Relaxed point defects in LiLaW2O8 (P-1)

Each is one defect in a periodic cell, named by the atoms that it adds and removes. Nearby atoms may have rearranged, and its site needn't be the most stable one. Unless it was free, the lattice is the bulk crystal's, which may come from another functional.

La in place of one O atom (La9Li8O63W16, charge +4, atomic moments summing to 0.6 μB), loosely relaxed in r2SCAN:
96
Lattice="7.2857 -7.3819 0.0282 -0.4685 -1.1221 -12.1465 10.3914 3.1647 -6.1139" pbc="T T T"
O 15.422 -4.893 -17.084
O 11.985 -1.235 -16.697
W 13.785 -1.776 -16.505
O 7.403 -0.281 -15.747
La 9.867 -0.992 -15.393
O 13.578 -3.044 -15.318
O 10.565 -3.386 -15.127
La 14.146 -5.433 -14.909
O 9.446 1.393 -14.783
W 10.295 -4.621 -13.926
O 11.985 -5.329 -13.582
O 4.322 -0.603 -13.565
O 11.532 -0.51 -13.637
O 8.472 -4.226 -13.393
O 15.543 -4.221 -13.3
O 8.687 -1.506 -13.246
O 6.701 -6.803 -12.821
O 6.769 0.56 -12.725
W 5.046 0.445 -12.3
W 12.083 0.559 -12.291
O 10.499 -3.585 -12.166
O 3.35 -3.527 -12.221
Li 4.895 -2.371 -12.198
Li 12.065 -2.269 -12.202
Li 8.542 0.146 -12.143
O 10.051 1.34 -12.095
W 1.397 -2.833 -11.957
W 8.427 -2.761 -12.003
O 6.688 -2.851 -11.659
O 13.825 -2.804 -11.62
La 8.112 -7.094 -11.012
O 5.198 -5.376 -10.965
O 12.223 -5.385 -10.976
O 4.834 -0.697 -10.955
O 11.851 -0.648 -10.991
O 8.6 -4.59 -10.781
O 15.785 -4.279 -10.603
O 9.017 -1.858 -10.568
O 1.989 -1.721 -10.583
W 10.484 -4.827 -10.481
W 10.259 2.504 -10.472
O 10.102 -6.365 -9.624
O 4.067 -3.535 -9.487
La 13.683 -4.097 -9.362
O 11.129 -3.543 -9.426
La 6.559 -3.995 -9.243
O 10.076 1.314 -9.177
O 7.028 0.902 -9.037
O 7.188 -6.486 -8.9
La 10.685 -1.166 -8.85
O 13.229 -1.759 -8.732
La 3.668 -1.23 -8.75
O 6.114 -1.747 -8.624
W 6.868 -0.302 -7.777
W 6.988 -7.782 -7.649
O 15.364 -3.779 -7.614
O 8.237 -3.634 -7.551
O 1.483 -0.956 -7.559
O 8.605 -0.935 -7.601
O 12.13 0.066 -7.295
O 5.347 -4.63 -7.196
O 12.501 -4.568 -7.207
O 5.005 0.084 -7.248
O 10.562 -2.443 -6.608
O 3.444 -2.495 -6.502
W 15.75 -2.627 -6.309
W 8.825 -2.571 -6.203
O 7.052 0.828 -6.162
O 7.196 -6.577 -6.056
Li 8.817 -5.451 -6.059
Li 12.306 -2.943 -5.968
O 13.953 -1.871 -6.043
W 5.184 -5.81 -5.869
W 12.369 -5.766 -5.89
Li 5.252 -2.97 -5.925
O 6.828 -1.804 -5.936
O 10.626 -5.913 -5.485
O 10.507 1.471 -5.511
Li 8.589 1.706 -5.53
O 8.682 -3.798 -4.904
O 1.709 -1.056 -4.854
O 8.913 -1.046 -4.887
O 5.735 -4.708 -4.55
O 12.974 -4.676 -4.571
O 5.305 0.004 -4.479
W 7.047 -0.636 -4.357
O 7.843 -6.655 -3.344
La 3.176 0.149 -3.317
O 6.894 -1.825 -3.078
O 3.763 -2.251 -2.95
La 7.444 -4.25 -2.852
O 10.048 -4.935 -2.584
W 3.594 -3.521 -1.765
O 5.322 -4.148 -1.576
Li 0.015 -0.134 -1.644
O 1.86 -0.364 -1.027

La in place of one O atom (La9Li8O63W16, charge -2, atomic moments summing to 0.9 μB), loosely relaxed in r2SCAN:
96
Lattice="7.2857 -7.3819 0.0282 -0.4685 -1.1221 -12.1465 10.3914 3.1647 -6.1139" pbc="T T T"
W 11.643 0.282 -17.983
O 15.285 -4.964 -17.071
O 11.965 -1.183 -16.618
W 13.781 -1.748 -16.496
O 7.348 -0.322 -15.733
O 13.563 -3.021 -15.307
La 9.878 -1.319 -15.212
La 14.134 -5.426 -14.874
O 10.397 -3.424 -14.783
O 9.47 1.314 -14.765
O 9.272 -6.31 -14.129
O 12.015 -5.533 -13.945
O 11.574 -0.524 -13.569
O 4.341 -0.769 -13.526
W 10.315 -4.827 -13.437
O 15.613 -4.127 -13.427
O 8.537 -1.502 -13.234
O 8.302 -4.24 -13.146
O 6.795 0.715 -12.821
W 5.016 0.481 -12.374
O 3.316 -3.547 -12.169
O 10.415 -3.233 -12.175
Li 4.822 -2.302 -12.152
Li 8.495 0.119 -12.129
O 10.081 1.334 -12.108
Li 12.028 -2.181 -12.022
W 8.351 -2.707 -11.877
O 13.89 -2.702 -11.716
La 8.6 -6.924 -11.547
O 6.593 -2.803 -11.512
O 12.594 -5.35 -11.056
O 5.19 -5.416 -10.96
W 10.722 -4.88 -10.978
O 4.873 -0.654 -10.985
O 11.948 -0.521 -10.938
O 15.789 -4.264 -10.687
O 8.681 -4.263 -10.599
O 1.934 -1.631 -10.614
O 8.932 -1.502 -10.611
W 10.261 2.505 -10.525
O 10.163 -6.324 -9.83
O 11.386 -3.36 -9.767
O 4.109 -3.474 -9.522
La 13.604 -4.05 -9.398
La 6.624 -4.087 -9.346
O 10.065 1.347 -9.205
O 7.268 -6.62 -9.138
La 3.617 -1.085 -8.954
O 7.047 0.876 -8.987
La 10.723 -1.337 -8.943
O 13.289 -1.733 -8.731
O 6.132 -1.786 -8.609
W 7.02 -7.784 -7.807
W 6.884 -0.36 -7.766
O 15.237 -3.792 -7.584
O 8.622 -0.984 -7.568
O 1.519 -0.945 -7.575
O 8.223 -3.662 -7.487
O 12.105 0.021 -7.309
O 5.448 -4.584 -7.23
O 12.401 -4.619 -7.24
O 4.999 0.048 -7.247
O 3.485 -2.432 -6.552
O 10.575 -2.509 -6.542
W 15.716 -2.669 -6.277
Li 5.28 -2.911 -6.212
W 8.833 -2.608 -6.152
W 1.744 -2.538 -6.19
O 7.241 -6.582 -6.149
O 7.031 0.786 -6.138
Li 8.796 -5.483 -5.968
O 13.912 -1.874 -6.015
W 5.261 -5.776 -5.903
W 12.327 -5.81 -5.913
Li 12.344 -3.013 -5.943
O 6.812 -1.834 -5.924
O 10.37 1.351 -5.528
O 10.593 -5.914 -5.442
Li 8.533 1.655 -5.391
O 8.867 -1.097 -4.863
O 1.738 -0.993 -4.853
O 8.694 -3.836 -4.843
O 12.988 -4.693 -4.661
O 5.829 -4.724 -4.569
O 5.254 -0.021 -4.463
W 6.994 -0.651 -4.338
O 7.797 -6.628 -3.388
O 6.851 -1.844 -3.058
La 3.122 0.2 -3.13
O 3.793 -2.19 -2.882
La 7.526 -4.224 -2.684
W 3.563 -3.48 -1.712
Li 0.018 -0.217 -1.674
O 5.304 -4.16 -1.531
O 1.829 -0.431 -1.073
O 7.096 -5.803 -0.688

La in place of one Li atom (La9Li7O64W16, charge +2), loosely relaxed in r2SCAN:
96
Lattice="7.2857 -7.3819 0.0282 -0.4685 -1.1221 -12.1465 10.3914 3.1647 -6.1139" pbc="T T T"
O 15.382 -4.927 -17.117
O 11.919 -1.268 -16.719
W 13.707 -1.803 -16.523
O 7.28 -0.396 -15.636
La 9.787 -1.013 -15.436
O 13.522 -3.075 -15.338
O 10.468 -3.364 -15.016
La 14.122 -5.481 -14.939
O 9.378 1.338 -14.783
W 10.251 -4.691 -13.89
O 12.018 -5.279 -13.691
O 4.37 -0.642 -13.701
O 11.468 -0.549 -13.666
O 15.522 -4.216 -13.365
O 8.413 -4.293 -13.344
O 8.622 -1.541 -13.279
O 6.652 -6.731 -12.825
O 6.656 0.592 -12.703
W 4.9 0.443 -12.381
Li 12.016 -2.312 -12.265
W 12.026 0.521 -12.325
O 10.224 -6.134 -12.163
O 3.305 -3.537 -12.236
O 10.462 -3.544 -12.158
Li 4.88 -2.398 -12.185
Li 8.461 0.146 -12.157
O 10.028 1.316 -12.129
W 1.319 -2.838 -11.985
W 8.424 -2.769 -11.998
O 13.812 -2.807 -11.67
O 6.675 -2.879 -11.642
La 8.263 -7.056 -11.224
O 5.131 -5.382 -10.98
O 12.256 -5.351 -10.966
O 4.703 -0.716 -11.035
O 11.835 -0.694 -11.027
O 8.604 -4.508 -10.688
O 15.769 -4.298 -10.64
O 8.988 -1.77 -10.612
W 10.501 -4.859 -10.482
O 1.871 -1.772 -10.548
W 10.24 2.475 -10.472
O 10.126 -6.302 -9.481
O 4.009 -3.558 -9.511
La 13.668 -4.093 -9.397
O 11.097 -3.552 -9.427
La 6.521 -4.054 -9.306
O 10.037 1.211 -9.274
O 7.184 -6.568 -9.014
O 7.001 0.897 -9.016
La 10.656 -1.184 -8.88
La 3.617 -1.252 -8.794
O 6.089 -1.771 -8.692
O 13.182 -1.771 -8.731
W 6.825 -0.349 -7.798
W 6.97 -7.806 -7.723
O 15.251 -3.773 -7.592
O 8.199 -3.657 -7.595
O 1.452 -0.996 -7.604
O 8.577 -0.952 -7.622
O 4.971 0.037 -7.273
O 12.077 0.051 -7.311
O 5.338 -4.63 -7.225
O 12.469 -4.618 -7.237
O 3.391 -2.526 -6.558
O 10.517 -2.467 -6.616
W 15.747 -2.633 -6.315
W 8.769 -2.602 -6.239
O 7.026 0.793 -6.163
O 7.175 -6.605 -6.133
Li 8.776 -5.489 -6.074
Li 12.289 -2.968 -6.069
O 13.907 -1.869 -6.056
Li 8.618 1.856 -6.092
Li 5.206 -2.982 -6.002
O 6.782 -1.835 -6.008
W 5.173 -5.837 -5.915
W 12.329 -5.809 -5.912
O 10.433 1.419 -5.558
O 10.581 -5.945 -5.525
O 8.617 -3.834 -4.95
O 1.687 -1.105 -4.886
O 8.842 -1.089 -4.9
O 5.73 -4.757 -4.582
O 12.928 -4.725 -4.596
O 5.234 -0.062 -4.541
W 6.986 -0.678 -4.373
O 7.869 -6.674 -3.429
La 3.101 0.128 -3.328
O 6.801 -1.934 -3.162
O 3.706 -2.264 -2.96
La 7.431 -4.324 -2.854
O 10.012 -4.915 -2.708
W 3.554 -3.528 -1.763
O 5.276 -4.154 -1.612
O 1.924 -0.351 -0.994

La in place of one Li atom (La9Li7O64W16, charge +1, atomic moments summing to 0.9 μB), loosely relaxed in r2SCAN:
96
Lattice="7.2857 -7.3819 0.0282 -0.4685 -1.1221 -12.1465 10.3914 3.1647 -6.1139" pbc="T T T"
O 15.371 -4.926 -17.119
O 11.937 -1.22 -16.698
W 13.721 -1.805 -16.548
O 7.273 -0.394 -15.63
O 13.52 -3.078 -15.36
La 9.795 -1.006 -15.45
La 14.131 -5.467 -14.966
O 10.469 -3.362 -15.029
O 9.379 1.335 -14.772
W 10.26 -4.685 -13.896
O 12.035 -5.261 -13.703
O 4.417 -0.624 -13.703
O 11.467 -0.55 -13.65
O 15.524 -4.209 -13.374
O 8.418 -4.294 -13.348
O 8.633 -1.541 -13.29
O 6.686 0.621 -12.702
W 4.931 0.466 -12.38
Li 12.008 -2.296 -12.277
W 12.027 0.526 -12.312
O 10.253 -6.115 -12.173
O 3.308 -3.56 -12.235
O 10.467 -3.53 -12.172
Li 4.863 -2.39 -12.186
Li 8.476 0.143 -12.187
O 10.023 1.318 -12.123
W 8.429 -2.764 -12.002
W 1.299 -2.828 -11.938
O 6.676 -2.871 -11.662
O 13.803 -2.798 -11.684
La 8.288 -7.112 -11.282
O 5.151 -5.396 -10.997
O 12.272 -5.332 -10.969
O 4.736 -0.698 -11.039
O 11.83 -0.69 -11.015
O 8.611 -4.492 -10.699
O 15.755 -4.29 -10.644
O 8.985 -1.755 -10.622
W 10.501 -4.859 -10.489
O 1.892 -1.704 -10.485
W 10.226 2.478 -10.47
O 10.143 -6.29 -9.479
O 4.07 -3.551 -9.539
La 13.654 -4.082 -9.381
O 11.09 -3.543 -9.437
La 6.513 -4.069 -9.327
O 10.007 1.214 -9.276
O 7.196 -6.575 -9.015
O 6.988 0.896 -9.004
La 10.665 -1.176 -8.865
La 3.6 -1.286 -8.826
O 6.099 -1.777 -8.695
O 13.157 -1.792 -8.722
W 6.812 -0.355 -7.791
W 6.977 -7.805 -7.725
O 15.234 -3.833 -7.581
O 8.193 -3.658 -7.591
O 1.455 -0.995 -7.58
O 8.57 -0.954 -7.61
O 12.074 0.094 -7.373
O 4.96 0.02 -7.266
O 5.339 -4.631 -7.232
O 12.442 -4.641 -7.233
O 10.512 -2.471 -6.601
O 3.391 -2.535 -6.545
W 15.743 -2.643 -6.344
W 8.76 -2.605 -6.235
O 7.172 -6.605 -6.132
Li 12.293 -2.983 -6.075
O 13.902 -1.883 -6.06
O 7.015 0.784 -6.15
Li 8.606 1.863 -6.088
Li 8.766 -5.495 -6.04
Li 5.205 -2.991 -5.991
O 6.773 -1.84 -5.999
W 5.164 -5.837 -5.922
W 12.304 -5.829 -5.901
O 10.561 -5.959 -5.51
O 10.404 1.394 -5.537
O 8.601 -3.834 -4.944
O 1.677 -1.111 -4.864
O 8.832 -1.097 -4.888
O 5.724 -4.751 -4.594
O 12.913 -4.731 -4.597
O 5.223 -0.068 -4.526
W 6.977 -0.675 -4.365
O 7.851 -6.669 -3.427
O 6.798 -1.931 -3.151
La 3.079 0.094 -3.244
O 3.766 -2.261 -2.96
La 7.408 -4.32 -2.843
O 10.02 -4.913 -2.704
W 3.519 -3.519 -1.762
O 5.252 -4.212 -1.628
O 2.027 -0.315 -0.993
O 7.113 -5.641 -0.72

La in place of one W atom (La9Li8O64W15, charge -3), loosely relaxed in r2SCAN:
96
Lattice="7.2857 -7.3819 0.0282 -0.4685 -1.1221 -12.1465 10.3914 3.1647 -6.1139" pbc="T T T"
O 15.24 -4.915 -17.076
O 11.843 -1.124 -16.691
W 13.583 -1.767 -16.517
O 7.01 -0.531 -15.543
O 13.398 -3.063 -15.357
La 9.72 -1.004 -15.447
O 10.407 -3.422 -15.081
La 14.104 -5.503 -14.916
O 8.985 0.946 -14.714
W 10.185 -4.664 -13.862
O 11.954 -5.28 -13.68
O 4.318 -0.597 -13.695
O 11.583 -0.655 -13.615
O 15.332 -4.166 -13.391
O 8.367 -4.247 -13.332
O 8.652 -1.518 -13.306
Li 8.57 0.394 -12.783
O 6.738 -6.746 -12.657
O 6.606 0.581 -12.692
W 4.851 0.48 -12.355
W 12.225 0.466 -12.331
O 10.464 -3.464 -12.243
O 3.252 -3.432 -12.161
Li 4.894 -2.394 -12.158
Li 12.054 -2.312 -12.174
O 10.176 -6.097 -12.054
O 10.152 1.207 -12.056
W 8.479 -2.689 -11.971
W 1.269 -2.629 -11.947
O 6.712 -2.828 -11.663
O 13.857 -2.824 -11.586
Li 8.163 -6.744 -11.278
O 4.681 -0.744 -11.054
O 12.279 -5.373 -10.957
O 5.005 -5.289 -11.015
O 11.871 -0.706 -10.958
O 15.777 -4.381 -10.609
O 8.721 -4.292 -10.638
O 9.014 -1.668 -10.606
W 10.27 2.401 -10.578
O 1.733 -1.561 -10.548
W 10.459 -4.925 -10.434
O 7.214 -6.257 -9.755
O 3.97 -3.574 -9.476
O 11.176 -3.509 -9.54
La 6.554 -4.204 -9.419
La 13.694 -4.045 -9.437
O 10.083 1.229 -9.264
O 10.223 -6.198 -9.241
La 10.716 -1.142 -8.915
O 7.061 0.951 -8.946
O 6.182 -1.729 -8.787
La 3.682 -1.265 -8.846
O 13.192 -1.755 -8.66
La 7.188 -7.775 -8.173
W 6.864 -0.371 -7.808
O 8.253 -3.664 -7.618
O 15.282 -3.624 -7.579
O 8.628 -0.95 -7.6
O 1.922 -1.182 -7.462
O 5.003 0.018 -7.309
O 5.46 -4.681 -7.24
O 12.488 -4.641 -7.235
O 12.066 0.071 -7.245
O 10.535 -2.485 -6.574
O 3.599 -2.815 -6.382
W 8.774 -2.627 -6.255
Li 12.329 -2.982 -6.163
W 15.858 -2.567 -6.228
O 6.78 -1.883 -6.096
O 7.019 0.765 -6.126
Li 8.563 1.935 -6.117
O 7.148 -6.618 -6.048
W 5.232 -5.955 -5.991
O 13.839 -1.811 -6.017
W 12.301 -5.855 -5.928
Li 5.374 -3.228 -5.863
Li 8.684 -5.579 -5.762
O 10.546 -5.948 -5.571
O 10.365 1.499 -5.631
O 8.59 -3.825 -4.931
O 8.772 -1.102 -4.884
O 1.793 -1.178 -4.828
O 5.759 -4.804 -4.583
O 12.864 -4.807 -4.58
O 5.14 -0.166 -4.634
W 6.898 -0.766 -4.397
O 7.94 -6.681 -3.536
O 6.689 -2.094 -3.257
La 3.058 0.118 -3.302
La 7.377 -4.46 -2.817
O 3.721 -2.247 -2.85
O 9.951 -4.935 -2.642
W 3.507 -3.505 -1.649
O 5.275 -4.104 -1.508
O 1.938 -0.382 -1.143

La in place of one W atom (La9Li8O64W15, charge -2, atomic moments summing to 0.8 μB), loosely relaxed in r2SCAN:
96
Lattice="7.2857 -7.3819 0.0282 -0.4685 -1.1221 -12.1465 10.3914 3.1647 -6.1139" pbc="T T T"
O 15.315 -4.909 -17.032
O 11.873 -1.147 -16.663
W 13.614 -1.779 -16.489
O 7.043 -0.523 -15.557
La 9.726 -1.021 -15.444
O 13.4 -3.061 -15.324
O 10.398 -3.422 -15.044
La 14.083 -5.512 -14.908
O 9.016 0.963 -14.68
W 10.167 -4.678 -13.842
O 11.946 -5.272 -13.65
O 4.323 -0.604 -13.678
O 11.577 -0.636 -13.621
O 15.366 -4.134 -13.453
O 8.35 -4.271 -13.304
O 8.645 -1.531 -13.306
Li 8.563 0.372 -12.772
O 6.731 -6.793 -12.73
O 6.604 0.599 -12.672
W 4.848 0.483 -12.343
W 12.216 0.472 -12.329
O 10.436 -3.485 -12.198
Li 4.886 -2.363 -12.204
Li 12.043 -2.322 -12.193
O 3.282 -3.454 -12.137
O 10.143 1.234 -12.087
O 10.152 -6.108 -12.05
W 8.467 -2.691 -11.966
W 1.291 -2.657 -11.914
O 6.692 -2.82 -11.652
Li 8.312 -6.807 -11.63
O 13.86 -2.836 -11.617
O 4.669 -0.737 -11.042
O 11.878 -0.712 -10.963
O 5.067 -5.355 -10.924
O 12.233 -5.387 -10.91
O 15.773 -4.372 -10.629
O 8.673 -4.296 -10.602
O 9.003 -1.676 -10.599
W 10.259 2.399 -10.587
O 1.753 -1.604 -10.506
W 10.421 -4.928 -10.407
O 7.3 -6.297 -10.013
O 3.999 -3.564 -9.468
O 11.136 -3.527 -9.504
La 6.508 -4.037 -9.409
La 13.686 -4.043 -9.445
O 10.074 1.225 -9.272
O 10.109 -6.21 -9.229
La 10.72 -1.137 -8.91
O 7.065 0.975 -8.947
O 6.169 -1.7 -8.789
La 3.677 -1.25 -8.835
O 13.201 -1.765 -8.641
La 7.176 -7.8 -8.156
W 6.869 -0.337 -7.803
O 8.226 -3.636 -7.647
O 8.623 -0.93 -7.608
O 15.24 -3.674 -7.522
O 1.879 -1.151 -7.462
O 5.484 -4.67 -7.26
O 5 0.04 -7.308
O 12.47 -4.631 -7.234
O 12.084 0.055 -7.214
O 10.525 -2.484 -6.584
O 3.591 -2.793 -6.411
W 8.766 -2.619 -6.264
W 15.865 -2.591 -6.228
O 7.149 -6.615 -6.077
Li 12.329 -2.97 -6.136
O 6.772 -1.864 -6.098
O 7.023 0.777 -6.132
Li 8.585 1.929 -6.098
W 5.236 -5.944 -6.007
O 13.876 -1.816 -5.983
W 12.294 -5.838 -5.924
Li 5.363 -3.2 -5.881
Li 8.69 -5.592 -5.785
O 10.546 -5.938 -5.555
O 10.387 1.475 -5.595
O 8.58 -3.828 -4.955
O 8.774 -1.107 -4.896
O 1.789 -1.184 -4.829
O 5.748 -4.792 -4.607
O 12.875 -4.783 -4.584
O 5.146 -0.148 -4.624
W 6.899 -0.759 -4.398
O 7.929 -6.689 -3.543
O 6.688 -2.083 -3.258
La 3.053 0.102 -3.293
La 7.366 -4.446 -2.84
O 3.728 -2.256 -2.826
O 9.946 -4.943 -2.632
W 3.517 -3.515 -1.628
O 5.288 -4.122 -1.474
O 1.958 -0.385 -1.095

W in place of one O atom (La8Li8O63W17, charge +2), loosely relaxed in r2SCAN:
96
Lattice="7.2857 -7.3819 0.0282 -0.4685 -1.1221 -12.1465 10.3914 3.1647 -6.1139" pbc="T T T"
O 15.308 -4.933 -17.062
O 11.912 -1.205 -16.653
W 13.657 -1.815 -16.609
O 7.26 -0.399 -15.621
La 9.748 -1.025 -15.451
O 10.41 -3.415 -15.106
O 13.579 -2.855 -15.084
La 14.122 -5.51 -14.936
O 9.415 1.295 -14.854
W 10.213 -4.664 -13.89
O 11.974 -5.267 -13.73
O 4.325 -0.588 -13.663
O 15.576 -4.266 -13.459
O 11.511 -0.689 -13.548
O 8.351 -4.246 -13.367
O 8.582 -1.495 -13.32
O 6.827 -6.804 -12.664
O 6.648 0.634 -12.722
O 10.391 -3.51 -12.257
W 4.896 0.505 -12.347
W 11.954 0.534 -12.268
Li 4.908 -2.345 -12.233
Li 8.431 0.144 -12.151
O 10.053 1.262 -12.159
Li 8.634 -7.217 -12.134
O 10.209 -6.109 -12.074
O 3.334 -3.547 -12.098
O 13.622 -2.628 -12.058
W 1.313 -2.71 -11.955
W 8.426 -2.726 -12.029
Li 11.727 -2.295 -11.931
O 6.681 -2.855 -11.62
O 12.274 -5.319 -10.999
O 4.75 -0.702 -11.028
O 5.114 -5.351 -10.925
O 11.796 -0.616 -10.918
O 15.726 -4.276 -10.679
O 9.036 -1.674 -10.687
O 8.653 -4.356 -10.619
O 1.9 -1.659 -10.62
W 10.188 2.528 -10.552
W 10.428 -4.919 -10.462
O 11.163 -3.47 -9.622
La 6.617 -4.117 -9.374
La 13.653 -4.131 -9.362
O 10.035 1.245 -9.364
O 3.993 -3.632 -9.279
O 10.273 -6.152 -9.22
O 7.242 -6.564 -9.049
O 6.973 0.878 -8.982
La 3.603 -1.138 -8.909
La 10.635 -1.193 -8.821
O 6.083 -1.8 -8.707
O 13.254 -1.778 -8.711
W 7.021 -7.821 -7.846
W 6.795 -0.4 -7.789
O 15.342 -3.677 -7.568
O 1.501 -1.114 -7.635
O 8.558 -0.995 -7.619
W 3.666 -4.672 -7.454
O 8.141 -3.719 -7.522
O 12.473 -4.641 -7.251
O 4.952 -0.011 -7.248
O 12.138 0.02 -7.238
O 3.447 -2.83 -6.592
O 10.493 -2.507 -6.622
O 7.218 -6.63 -6.227
W 8.747 -2.625 -6.208
W 15.957 -2.628 -6.244
W 5.238 -5.794 -6.109
Li 8.774 -5.476 -6.103
Li 12.266 -3.022 -6.06
O 7.011 0.774 -6.149
Li 8.603 1.882 -6.083
O 6.769 -1.84 -6
W 12.323 -5.825 -5.911
O 13.873 -1.914 -5.9
Li 5.241 -2.968 -5.659
O 10.43 1.434 -5.569
O 10.574 -5.942 -5.538
O 8.634 -3.825 -4.895
O 1.728 -1.104 -4.938
O 8.828 -1.086 -4.899
O 5.777 -4.607 -4.807
O 12.896 -4.728 -4.599
O 5.213 -0.072 -4.533
W 6.973 -0.67 -4.374
O 7.857 -6.653 -3.505
La 3.092 0.155 -3.306
O 6.774 -1.947 -3.183
O 3.761 -2.272 -2.894
La 7.402 -4.346 -2.83
O 9.923 -4.953 -2.606
W 3.549 -3.532 -1.706
O 5.292 -4.159 -1.459
O 1.954 -0.407 -1.132

W in place of one O atom (La8Li8O63W17, charge +4), loosely relaxed in r2SCAN:
96
Lattice="7.2857 -7.3819 0.0282 -0.4685 -1.1221 -12.1465 10.3914 3.1647 -6.1139" pbc="T T T"
O 15.339 -4.939 -17.045
W 13.637 -1.761 -16.656
O 11.896 -1.175 -16.682
O 7.24 -0.386 -15.62
La 9.704 -1.014 -15.515
O 10.422 -3.399 -15.16
La 14.105 -5.479 -14.964
O 13.512 -2.761 -14.998
O 9.438 1.37 -14.886
W 10.253 -4.617 -13.914
O 11.992 -5.248 -13.747
O 4.35 -0.577 -13.665
O 11.384 -0.621 -13.69
O 15.621 -4.039 -13.606
O 8.385 -4.217 -13.371
O 8.589 -1.453 -13.332
O 6.672 0.687 -12.751
O 6.838 -6.776 -12.627
W 4.927 0.528 -12.352
O 10.422 -3.466 -12.295
Li 4.946 -2.313 -12.304
W 11.735 0.46 -12.341
O 9.99 1.216 -12.151
Li 8.653 -7.207 -12.115
O 10.236 -6.093 -12.065
O 3.343 -3.569 -12.097
W 1.299 -2.693 -11.985
W 8.468 -2.682 -12.048
O 13.757 -2.697 -12.037
Li 8.357 0.121 -12.038
O 6.716 -2.85 -11.659
Li 11.895 -2.558 -11.617
O 12.308 -5.297 -11.022
O 4.796 -0.683 -11.038
O 11.729 -0.697 -11.006
O 5.089 -5.331 -10.913
O 15.745 -4.274 -10.725
O 1.88 -1.635 -10.656
O 9.025 -1.628 -10.686
O 8.698 -4.313 -10.62
W 10.45 -4.918 -10.479
W 10.285 2.502 -10.47
O 11.234 -3.437 -9.699
La 6.64 -4.063 -9.451
La 13.667 -4.198 -9.296
O 3.964 -3.622 -9.266
O 10 1.231 -9.308
O 10.32 -6.117 -9.208
O 7.368 -6.539 -9.106
La 3.606 -1.129 -8.955
O 6.974 0.842 -8.968
La 10.617 -1.235 -8.79
O 6.056 -1.821 -8.723
O 13.295 -1.782 -8.748
W 7.068 -7.769 -7.915
W 6.775 -0.441 -7.78
O 1.505 -1.088 -7.593
O 8.53 -1.054 -7.624
W 3.712 -4.702 -7.467
O 8.101 -3.791 -7.513
O 15.375 -3.699 -7.544
O 12.167 0.033 -7.285
O 12.447 -4.658 -7.231
O 4.929 -0.047 -7.247
O 3.383 -3.047 -6.653
O 10.44 -2.548 -6.612
O 7.248 -6.671 -6.169
Li 8.824 -5.476 -6.175
W 8.687 -2.674 -6.21
W 15.966 -2.636 -6.222
Li 8.581 1.893 -6.166
O 6.996 0.748 -6.145
O 6.735 -1.86 -5.999
W 5.378 -5.902 -5.945
W 12.309 -5.861 -5.911
Li 12.189 -3.068 -5.932
O 13.854 -1.999 -5.761
O 10.416 1.447 -5.626
O 10.561 -5.979 -5.524
Li 5.055 -2.672 -5.337
O 5.708 -4.498 -4.932
O 8.576 -3.859 -4.882
O 1.68 -1.161 -4.89
O 8.8 -1.11 -4.905
O 12.877 -4.78 -4.58
O 5.189 -0.14 -4.56
W 6.978 -0.666 -4.376
O 7.805 -6.65 -3.407
La 3.134 0.199 -3.288
O 6.751 -1.954 -3.193
O 3.81 -2.299 -2.997
La 7.471 -4.278 -2.72
O 9.935 -4.922 -2.595
W 3.553 -3.519 -1.773
O 5.263 -4.179 -1.433
O 1.961 -0.399 -1.164

W in place of one O atom (La8Li8O63W17, charge +6), loosely relaxed in r2SCAN:
96
Lattice="7.2857 -7.3819 0.0282 -0.4685 -1.1221 -12.1465 10.3914 3.1647 -6.1139" pbc="T T T"
W 11.649 0.135 -18.153
O 15.448 -4.841 -17.059
O 11.961 -1.036 -16.707
O 7.314 -0.334 -15.626
O 13.553 -2.981 -15.377
La 9.731 -0.973 -15.32
O 10.334 -3.468 -15.167
La 14.092 -5.466 -14.883
O 9.457 1.407 -14.935
W 10.095 -4.494 -13.8
O 11.507 -0.616 -13.703
O 11.705 -5.433 -13.643
O 15.564 -4.278 -13.387
O 8.294 -4.163 -13.32
O 8.49 -1.419 -13.274
O 3.582 -0.562 -13.223
W 8.994 -7.477 -12.748
O 7.117 -6.932 -12.539
O 6.452 0.766 -12.512
W 12.06 0.455 -12.377
O 10.455 -3.441 -12.312
O 3.339 -3.484 -12.224
O 10.093 1.286 -12.162
W 4.735 0.631 -12.12
Li 12.089 -2.402 -11.987
Li 4.873 -2.312 -12.043
W 8.369 -2.602 -11.947
Li 8.406 0.26 -11.936
O 9.806 -6.141 -11.71
O 13.857 -2.956 -11.675
O 6.658 -2.708 -11.507
O 1.728 -1.265 -11.201
O 11.924 -0.714 -11.032
O 5.264 -5.293 -10.922
O 4.686 -0.513 -10.79
O 15.852 -4.348 -10.677
O 9.018 -1.494 -10.691
O 8.748 -4.128 -10.492
W 10.318 2.439 -10.508
Li 6.996 -8.168 -10.408
W 3.462 -4.88 -10.422
W 10.428 -4.889 -10.302
O 11.517 -3.539 -9.825
O 4.052 -3.459 -9.526
La 13.887 -4.069 -9.336
O 10.163 1.2 -9.283
La 6.644 -4.066 -9.208
O 7.265 -6.609 -9.063
O 7.08 0.903 -9.05
O 10.418 -6.008 -8.988
La 10.74 -1.23 -8.971
O 6.17 -1.761 -8.666
O 13.405 -1.744 -8.695
La 3.69 -1.147 -8.633
W 6.948 -0.351 -7.821
W 7.055 -7.777 -7.746
O 1.5 -1.066 -7.669
O 8.698 -0.953 -7.651
O 8.339 -3.689 -7.513
O 15.573 -3.641 -7.544
O 12.155 0.012 -7.351
O 5.315 -4.675 -7.261
O 12.643 -4.531 -7.266
O 5.099 0.068 -7.255
O 10.655 -2.419 -6.653
O 3.432 -2.543 -6.579
O 7.229 -6.584 -6.203
Li 8.869 -5.385 -6.238
W 8.923 -2.552 -6.225
O 7.137 0.835 -6.196
Li 8.62 1.969 -6.242
Li 12.439 -2.924 -6.056
W 5.193 -5.898 -5.971
W 12.475 -5.737 -5.959
Li 5.276 -3.02 -5.987
O 6.905 -1.81 -6.024
O 14.114 -1.822 -6.048
O 10.707 -5.887 -5.615
O 10.42 1.443 -5.594
O 1.757 -1.128 -4.973
O 8.829 -3.769 -4.9
O 8.955 -1.017 -4.907
O 5.721 -4.786 -4.631
O 13.023 -4.662 -4.61
O 5.345 0.012 -4.572
W 7.094 -0.634 -4.417
La 3.203 0.045 -3.666
O 7.946 -6.658 -3.543
O 6.878 -1.89 -3.214
La 7.413 -4.289 -3.052
O 3.897 -2.268 -2.915
O 9.695 -5.165 -2.13
W 3.776 -3.531 -1.725
O 5.531 -4.104 -1.506
O 1.79 -0.593 -1.454
W 5.631 -5.702 -0.118
